Relaxed structures from a DFT study of S on As's site at the As core of the 90° Shockley partial in GaAs (F-43m)

They can include metastable forms and reference structures, such as a clean host or a free molecule. Learned potentials proposed many of the starting structures, and made any amorphous part.

The defect in the dipole's cell (As287Ga288S, charge -1), relaxed in r2SCAN:
576
Lattice="19.6274 -19.6999 0.0151 21.968 19.6999 -0.0305 0 0 16.0337" pbc="T T T"
Ga 22.72 -15.995 0.009
As 22.622 -13.537 0.009
Ga 17.997 -12.711 0.01
Ga 24.903 -12.675 0.004
As 10.974 -10.266 0.016
As 17.966 -10.251 0.009
As 24.876 -10.232 0.007
Ga 20.286 -9.435 0.01
As 20.318 -6.979 0.014
As 27.198 -6.987 0.014
Ga 22.632 -6.152 0.015
Ga 29.496 -6.191 0.032
Ga 8.595 -6.118 0.015
Ga 15.699 -6.142 0.004
As 29.554 -3.75 0.009
As 8.502 -3.66 0.016
As 15.827 -3.685 0.002
As 22.755 -3.7 0.014
Ga 3.811 -2.866 0.009
Ga 18.187 -2.871 0.011
Ga 25.068 -2.858 0.009
As 18.519 -0.427 0.011
As 25.299 -0.418 0.037
Ga 1.115 0.416 0.015
Ga 20.838 0.419 0.002
As 28.126 2.804 0.007
As 35.44 2.821 -0.012
As 21.137 2.867 0.009
As 14.355 3.002 -0.004
Ga 16.64 3.746 0.007
Ga 23.473 3.698 0.01
As 30.59 6.062 0.012
As 16.711 6.181 0.008
As 23.582 6.156 0.005
Ga 32.922 6.937 -0.013
Ga 19.005 6.987 0.002
Ga 25.914 6.972 0.008
As 19.025 9.434 -0.001
As 25.947 9.434 -0.001
Ga 14.431 10.206 0.018
Ga 21.323 10.262 -0.008
Ga 28.274 10.255 0.004
As 21.283 12.717 -0.019
As 28.247 12.721 -0.011
Ga 16.69 13.47 -0.021
Ga 23.585 13.541 -0.018
As 3.454 -0.414 0.075
Ga 7.907 0.4 0.058
Ga 30.541 3.554 0.05
As 14.408 12.642 0.051
Ga 31.853 -3.001 0.166
Ga 13.881 0.62 0.276
As 32.37 -0.616 0.594
Ga 11.638 0.612 1.308
As 34.674 -0.604 1.711
Ga 12.176 -6.052 1.944
As 12.239 -3.569 1.855
As 10.965 2.935 1.899
Ga 8.701 7.014 1.95
As 16.983 -16.817 2
Ga 19.284 -15.985 2.011
As 19.169 -13.532 2.011
As 26.044 -13.503 1.992
Ga 14.463 -12.751 2.01
Ga 21.474 -12.713 2.011
As 14.462 -10.266 2.007
As 21.438 -10.259 2.012
As 28.305 -10.255 1.995
Ga 30.614 -9.503 2.003
Ga 9.814 -9.396 2.023
Ga 16.796 -9.436 2.016
Ga 23.738 -9.429 2.014
As 30.606 -7.079 2.01
As 16.835 -6.968 2.024
As 23.766 -6.979 2.015
As 9.827 -6.901 2.014
Ga 19.171 -6.155 2.021
Ga 26.069 -6.164 2.014
As 5.025 -3.67 2.022
As 19.298 -3.697 2.03
As 26.161 -3.713 2.011
Ga 35.097 -3.011 1.977
Ga 21.634 -2.861 2.021
Ga 28.461 -2.904 2.015
Ga 14.682 -2.809 1.988
As 28.693 -0.452 1.952
As 21.885 -0.41 2.043
Ga 17.492 0.407 2.045
Ga 24.208 0.434 2.025
Ga 39.3 0.431 1.964
As 4.236 2.873 1.998
As 17.713 2.863 2.013
As 24.614 2.872 2.019
Ga 34.14 3.561 1.987
Ga 20.017 3.693 2.018
Ga 26.997 3.669 2.013
Ga 6.489 3.755 1.962
Ga 13.207 3.825 1.972
As 20.128 6.149 2.009
As 27.079 6.139 2.014
As 34.093 6.065 1.984
As 13.265 6.246 2.001
Ga 29.434 6.925 2.023
Ga 15.574 6.981 2.01
Ga 22.438 6.982 2.009
As 15.582 9.415 2.016
As 22.473 9.441 2
As 29.462 9.42 2.005
Ga 17.872 10.239 2.002
Ga 24.789 10.268 2.002
As 17.835 12.685 1.992
As 24.762 12.73 1.991
Ga 20.12 13.521 1.987
Ga 27.08 13.568 1.996
As 20.007 15.973 1.967
Ga 22.287 16.814 1.971
As 21.978 19.272 1.981
Ga 32.892 -6.295 2.092
Ga 7.345 -2.791 2.062
As 15.201 -0.398 2.068
Ga 4.651 0.424 2.064
As 31.689 2.75 2.102
As 32.852 -3.869 2.183
As 7.034 -0.336 2.204
Ga 30.97 0.374 2.342
As 11.749 -0.36 3.637
Ga 35.717 0.408 3.82
Ga 11.189 -2.75 3.916
As 38.1 -0.429 3.895
Ga 9.854 3.804 3.929
As 9.844 6.236 3.946
As 20.439 -16.824 4.014
Ga 22.729 -15.994 4.02
As 15.674 -13.544 4.009
As 22.617 -13.543 4.016
Ga 17.996 -12.719 4.013
Ga 24.907 -12.72 4.011
As 10.979 -10.266 4.021
As 17.97 -10.259 4.015
As 24.863 -10.274 4.014
Ga 27.158 -9.474 4.004
Ga 13.301 -9.391 4.004
Ga 20.288 -9.44 4.016
As 20.326 -6.983 4.019
As 27.156 -7.043 4.013
As 13.321 -6.9 3.985
Ga 29.463 -6.325 4.011
Ga 22.639 -6.151 4.018
Ga 15.678 -6.11 4.027
Ga 8.673 -6.003 4.024
As 29.451 -3.915 4.001
As 36.237 -3.764 3.996
As 22.76 -3.697 4.021
As 15.775 -3.644 4.041
As 8.698 -3.494 4.03
Ga 3.785 -2.879 4.014
Ga 18.159 -2.853 4.037
Ga 25.072 -2.867 4.015
As 3.45 -0.422 4.017
As 25.327 -0.417 4.016
Ga 1.135 0.421 3.994
Ga 27.641 0.389 3.951
As 28.139 2.821 4.04
As 14.278 2.875 3.964
As 21.143 2.87 4.026
As 35.416 2.851 3.971
As 7.57 3 3.992
Ga 16.578 3.677 4.01
Ga 23.478 3.706 4.021
Ga 37.749 3.696 3.965
As 16.681 6.131 4.011
As 23.592 6.167 4.015
Ga 32.935 6.937 3.998
Ga 12.135 7.02 4.006
Ga 18.981 6.957 4.01
Ga 25.926 6.986 4.014
As 12.128 9.446 4.011
As 19.012 9.41 4.003
As 25.969 9.457 4.005
Ga 14.441 10.191 4.026
Ga 21.31 10.247 4.004
Ga 28.302 10.295 4.002
As 21.274 12.703 3.992
As 28.307 12.782 3.994
Ga 16.69 13.487 3.999
Ga 23.575 13.53 3.992
As 23.457 15.985 3.98
Ga 18.854 16.819 3.961
As 18.484 -0.408 4.107
Ga 14.046 0.399 4.056
Ga 20.819 0.422 4.074
Ga 30.565 3.595 4.104
As 30.592 6.087 4.057
As 14.427 12.618 4.051
Ga 31.667 -3.044 4.185
Ga 8.07 0.611 4.292
As 31.146 -0.643 4.674
Ga 10.306 0.602 5.332
As 28.886 -0.612 5.803
As 34.816 -0.473 5.868
Ga 39.255 0.418 5.918
As 10.936 2.927 5.911
As 16.958 -16.826 6.005
Ga 19.269 -15.997 6.015
As 19.16 -13.54 6.02
As 26.042 -13.501 6.029
Ga 14.506 -12.704 6.014
Ga 21.467 -12.721 6.022
As 21.431 -10.265 6.023
As 28.308 -10.256 6.007
As 14.485 -10.235 6.005
Ga 30.609 -9.478 6.032
Ga 9.816 -9.396 6.025
Ga 16.816 -9.423 6.018
Ga 23.732 -9.438 6.016
As 30.605 -7.05 6.035
As 16.856 -6.963 6.016
As 23.758 -6.989 6.023
As 9.827 -6.903 6.027
Ga 26.062 -6.192 6.018
Ga 12.173 -6.053 6.009
Ga 19.19 -6.15 6.024
As 5 -3.701 6.011
As 19.326 -3.696 6.027
As 26.136 -3.747 6.028
As 12.226 -3.566 6.009
Ga 28.435 -3.009 5.998
Ga 21.666 -2.861 6.036
Ga 35.083 -2.936 5.981
Ga 7.305 -2.812 6.013
As 21.979 -0.414 6.047
Ga 24.303 0.434 6.041
As 4.232 2.878 6.014
As 17.688 2.863 6.025
As 24.619 2.88 6.03
Ga 13.226 3.72 5.979
Ga 20.007 3.687 6.023
Ga 26.983 3.681 6.025
Ga 34.233 3.68 6.016
Ga 6.495 3.758 6.021
As 20.12 6.146 6.018
As 27.078 6.149 6.024
As 34.154 6.147 6
As 13.251 6.171 6
Ga 15.556 6.949 6.015
Ga 8.706 7.006 5.968
Ga 22.433 6.975 6.017
Ga 29.421 6.967 6.036
As 15.579 9.387 6.023
As 22.469 9.434 6.009
As 29.456 9.446 6.015
Ga 17.87 10.22 6.005
Ga 24.785 10.256 6.008
As 17.842 12.666 5.992
As 24.752 12.715 5.997
Ga 20.119 13.528 5.992
Ga 27.068 13.544 5.993
As 20.006 15.986 5.974
Ga 22.288 16.825 5.981
As 21.981 19.286 5.961
Ga 32.905 -6.296 6.061
As 32.875 -3.868 6.105
Ga 14.636 -2.78 6.066
As 6.751 -0.401 6.096
Ga 4.473 0.415 6.055
Ga 17.302 0.419 6.1
As 31.909 2.812 6.109
As 14.912 -0.329 6.212
Ga 32.569 0.42 6.328
As 10.196 -0.386 7.641
Ga 10.812 -2.774 7.915
Ga 35.925 0.375 7.866
Ga 9.868 3.776 7.931
As 20.429 -16.824 8.023
Ga 22.72 -15.994 8.027
As 15.68 -13.533 8.022
As 22.622 -13.536 8.026
Ga 18 -12.709 8.027
Ga 24.904 -12.675 8.02
As 10.981 -10.253 8.033
As 17.972 -10.247 8.027
As 24.878 -10.231 8.022
Ga 13.314 -9.415 8.013
Ga 20.292 -9.429 8.029
Ga 27.181 -9.43 8.009
As 20.331 -6.97 8.033
As 27.203 -6.983 8.023
As 13.355 -6.941 7.992
Ga 29.506 -6.196 8.031
Ga 8.595 -6.117 8.032
Ga 15.704 -6.137 8.023
Ga 22.65 -6.143 8.032
As 36.226 -3.794 7.976
As 8.502 -3.66 8.034
As 15.833 -3.681 8.02
As 22.792 -3.686 8.046
As 29.575 -3.746 8.049
Ga 3.81 -2.866 8.027
Ga 18.194 -2.866 8.032
Ga 25.122 -2.854 8.045
As 18.533 -0.422 8.036
As 25.514 -0.416 7.982
As 38.23 -0.437 7.953
Ga 1.11 0.416 8.034
Ga 20.86 0.42 8.035
Ga 27.919 0.385 7.993
As 28.194 2.837 8.007
As 35.444 2.819 8.001
As 7.626 2.882 8.002
As 21.142 2.87 8.03
As 14.353 3.004 8.015
Ga 23.477 3.701 8.034
Ga 37.751 3.706 7.994
Ga 16.636 3.751 8.027
As 30.602 6.103 8.029
As 9.837 6.211 7.968
As 16.708 6.185 8.026
As 23.584 6.158 8.025
Ga 12.132 6.995 8.003
Ga 19.002 6.991 8.02
Ga 25.917 6.967 8.029
Ga 32.94 6.955 8.006
As 12.125 9.431 8.017
As 19.023 9.438 8.016
As 25.948 9.431 8.017
Ga 14.437 10.184 8.025
Ga 21.321 10.265 8.011
Ga 28.274 10.256 8.023
As 14.42 12.612 8.039
As 21.282 12.719 8
As 28.247 12.722 8.007
Ga 16.694 13.465 7.989
Ga 23.584 13.544 8
As 23.473 15.999 7.988
Ga 18.848 16.799 7.98
As 3.451 -0.414 8.094
Ga 7.907 0.399 8.077
Ga 30.596 3.615 8.07
Ga 31.888 -3.018 8.152
Ga 13.875 0.623 8.297
As 32.459 -0.635 8.561
Ga 11.634 0.613 9.328
As 34.71 -0.622 9.735
As 12.239 -3.567 9.871
As 10.963 2.936 9.918
As 16.979 -16.818 10.02
Ga 19.283 -15.984 10.029
As 19.171 -13.53 10.029
As 26.044 -13.498 10.01
Ga 14.472 -12.742 10.028
Ga 21.477 -12.709 10.029
As 14.469 -10.259 10.024
As 21.446 -10.253 10.03
As 28.303 -10.246 10.013
Ga 30.603 -9.48 10.038
Ga 9.817 -9.393 10.043
Ga 16.803 -9.429 10.033
Ga 23.748 -9.421 10.031
As 16.844 -6.961 10.041
As 23.78 -6.968 10.035
As 30.6 -7.038 10.04
As 9.828 -6.899 10.031
Ga 26.085 -6.154 10.025
Ga 12.177 -6.05 9.961
Ga 19.182 -6.147 10.038
As 5.024 -3.67 10.04
As 19.316 -3.688 10.047
Ga 35.107 -3.032 9.997
Ga 21.657 -2.851 10.041
Ga 14.681 -2.808 10.002
As 21.99 -0.406 10.034
Ga 24.364 0.42 10.016
Ga 39.277 0.428 9.978
As 4.236 2.875 10.016
As 17.713 2.868 10.029
As 24.645 2.87 10.027
Ga 34.156 3.578 10.005
Ga 20.017 3.698 10.034
Ga 27.026 3.651 10.046
Ga 6.489 3.759 9.98
Ga 13.206 3.824 9.992
As 27.093 6.127 10.025
As 34.107 6.079 10.002
As 13.267 6.244 10.023
As 20.127 6.154 10.025
Ga 29.441 6.933 10.05
Ga 8.701 7.019 9.969
Ga 15.574 6.982 10.03
Ga 22.437 6.984 10.027
As 15.582 9.416 10.036
As 22.473 9.443 10.018
As 29.464 9.425 10.025
Ga 17.872 10.24 10.02
Ga 24.789 10.268 10.018
As 17.833 12.687 10.009
As 24.761 12.73 10.008
Ga 20.117 13.524 10.004
Ga 27.08 13.567 10.014
As 20.004 15.976 9.987
Ga 22.283 16.817 9.99
As 21.964 19.275 9.996
Ga 32.918 -6.352 10.08
As 32.874 -3.948 10.142
As 26.216 -3.702 10.067
Ga 28.518 -2.88 10.056
Ga 7.344 -2.791 10.08
As 15.201 -0.397 10.083
As 28.869 -0.445 10.073
Ga 4.649 0.425 10.082
Ga 17.49 0.41 10.059
As 31.726 2.795 10.107
As 7.032 -0.336 10.222
Ga 31.212 0.392 10.338
As 11.749 -0.361 11.654
Ga 11.188 -2.751 11.932
As 38.089 -0.429 11.921
Ga 35.699 0.402 11.868
Ga 9.854 3.807 11.946
As 20.441 -16.819 12.031
Ga 22.733 -15.986 12.038
As 15.674 -13.547 12.027
As 22.626 -13.532 12.033
Ga 17.996 -12.718 12.031
Ga 24.917 -12.701 12.029
As 10.981 -10.266 12.039
As 17.973 -10.258 12.032
As 24.883 -10.247 12.033
Ga 13.302 -9.389 12.02
Ga 20.292 -9.436 12.034
Ga 27.182 -9.437 12.024
As 20.334 -6.978 12.036
As 27.178 -6.985 12.039
As 13.323 -6.899 12.001
Ga 29.479 -6.237 12.045
Ga 15.679 -6.108 12.041
Ga 22.648 -6.142 12.038
Ga 8.673 -6.004 12.042
As 36.232 -3.769 12.025
As 22.778 -3.689 12.04
As 8.698 -3.495 12.047
Ga 3.784 -2.877 12.031
Ga 18.159 -2.849 12.044
As 3.444 -0.421 12.033
As 25.422 -0.409 12.048
Ga 1.127 0.424 12.009
As 35.408 2.848 11.996
As 14.28 2.872 11.979
As 21.152 2.87 12.032
As 7.571 3.002 12.009
Ga 16.577 3.681 12.026
Ga 23.49 3.696 12.033
Ga 37.743 3.692 11.987
As 16.681 6.135 12.032
As 9.844 6.239 11.964
As 23.597 6.16 12.025
Ga 32.937 6.937 12.017
Ga 12.133 7.024 12.024
Ga 18.981 6.959 12.028
Ga 25.931 6.98 12.025
As 19.011 9.412 12.021
As 12.129 9.454 12.029
As 25.971 9.452 12.017
Ga 21.31 10.249 12.021
Ga 28.303 10.294 12.022
As 21.272 12.705 12.009
As 28.307 12.781 12.011
Ga 16.691 13.484 12.019
Ga 23.573 13.531 12.008
As 23.455 15.986 11.997
Ga 18.847 16.82 11.981
S 29.522 -3.823 12.059
As 15.776 -3.642 12.053
Ga 31.833 -2.995 12.12
Ga 25.092 -2.844 12.054
As 18.508 -0.406 12.101
Ga 14.046 0.397 12.07
Ga 20.854 0.419 12.053
Ga 27.785 0.353 12.147
As 28.161 2.814 12.071
Ga 30.572 3.585 12.128
As 30.6 6.082 12.075
Ga 14.444 10.193 12.05
As 14.427 12.618 12.076
Ga 8.07 0.613 12.308
As 31.409 -0.693 12.441
Ga 10.307 0.603 13.349
As 34.85 -0.474 13.946
Ga 39.25 0.416 13.942
As 10.937 2.927 13.926
As 16.956 -16.826 14.025
Ga 19.268 -15.997 14.033
As 19.161 -13.539 14.038
As 26.044 -13.495 14.046
Ga 14.497 -12.714 14.031
Ga 21.469 -12.717 14.039
As 21.437 -10.26 14.04
As 14.48 -10.242 14.021
As 28.31 -10.246 14.026
Ga 30.604 -9.453 14.035
Ga 9.815 -9.399 14.043
Ga 16.811 -9.427 14.033
Ga 23.738 -9.428 14.035
As 16.851 -6.967 14.031
As 23.766 -6.977 14.044
As 9.826 -6.905 14.043
Ga 19.185 -6.153 14.037
Ga 12.172 -6.054 14.025
As 5 -3.701 14.027
As 19.313 -3.699 14.035
As 26.187 -3.724 14.04
As 12.226 -3.566 14.024
Ga 21.649 -2.862 14.04
Ga 35.072 -2.932 14.009
Ga 7.306 -2.812 14.029
As 21.961 -0.417 14.044
Ga 24.28 0.428 14.036
As 4.233 2.881 14.03
As 17.692 2.861 14.036
As 24.621 2.875 14.043
Ga 13.228 3.717 13.992
Ga 20.011 3.683 14.032
Ga 26.989 3.688 14.05
Ga 34.204 3.658 14.037
Ga 6.497 3.762 14.037
As 20.123 6.143 14.031
As 34.145 6.13 14.019
As 13.255 6.168 14.011
As 27.076 6.153 14.037
Ga 8.708 7.012 13.984
Ga 15.556 6.956 14.036
Ga 22.437 6.971 14.028
As 22.47 9.43 14.022
As 29.457 9.439 14.033
Ga 17.871 10.221 14.025
Ga 24.786 10.253 14.02
As 17.839 12.667 14.015
As 24.752 12.713 14.011
Ga 20.117 13.53 14.01
Ga 27.068 13.544 14.009
As 20.004 15.987 13.992
Ga 22.286 16.827 13.999
As 21.979 19.287 13.98
As 30.606 -7.009 14.056
Ga 32.915 -6.278 14.091
Ga 26.069 -6.164 14.054
As 32.85 -3.858 14.137
Ga 14.637 -2.781 14.08
Ga 28.445 -2.804 14.075
As 28.979 -0.457 14.101
As 6.751 -0.401 14.111
Ga 4.472 0.416 14.069
Ga 17.313 0.417 14.099
As 31.888 2.761 14.126
Ga 29.422 6.956 14.054
As 15.577 9.397 14.051
As 14.92 -0.33 14.221
Ga 32.557 0.354 14.278
As 10.197 -0.386 15.656
Ga 10.813 -2.775 15.931
Ga 27.635 0.349 15.932
Ga 35.949 0.388 15.913
Ga 9.87 3.776 15.946
As 20.43 -16.825 16.039
As 15.676 -13.534 16.039
Ga 13.307 -9.424 16.029
Ga 27.178 -9.431 16.032
As 13.35 -6.948 16.008
As 36.22 -3.792 15.997
As 38.243 -0.438 15.989
As 7.627 2.883 16.017
Ga 37.747 3.708 16.012
As 9.839 6.212 15.982
Ga 12.134 6.995 16.007
As 12.127 9.43 16.012
As 23.475 15.997 16.003
Ga 18.844 16.798 15.999
